Relaxed structures: PtSSe on InSe

In the stack, the two sheets are strained by up to about 3% to share a cell.

The stack (In6Pt4S4Se10), relaxed in r2SCAN+rVV10:
24
Lattice="7.0816 0 0 -3.5408 6.1328 0 0 0 25.4274" pbc="T T F"
Se 2.361 0.001 7.03
Se -1.181 2.045 7.03
Se 2.361 4.088 7.029
In 0 0 8.268
In 3.54 2.044 8.268
In 0.001 4.089 8.268
In 3.539 2.045 11.07
In 0.001 4.09 11.063
In 3.541 6.131 11.072
Se -1.177 2.054 12.304
Se 2.354 4.087 12.316
Se -1.177 6.126 12.312
Se 2.079 1.201 15.813
Se 5.618 1.184 15.819
Se 0.308 4.257 15.806
Se 3.857 4.258 15.809
Pt 0.311 0.169 17.207
Pt 3.848 0.168 17.207
Pt -1.46 3.235 17.205
Pt 2.081 3.239 17.205
S 0.313 2.214 18.463
S 3.85 2.214 18.462
S -1.461 5.277 18.464
S 2.08 5.283 18.464
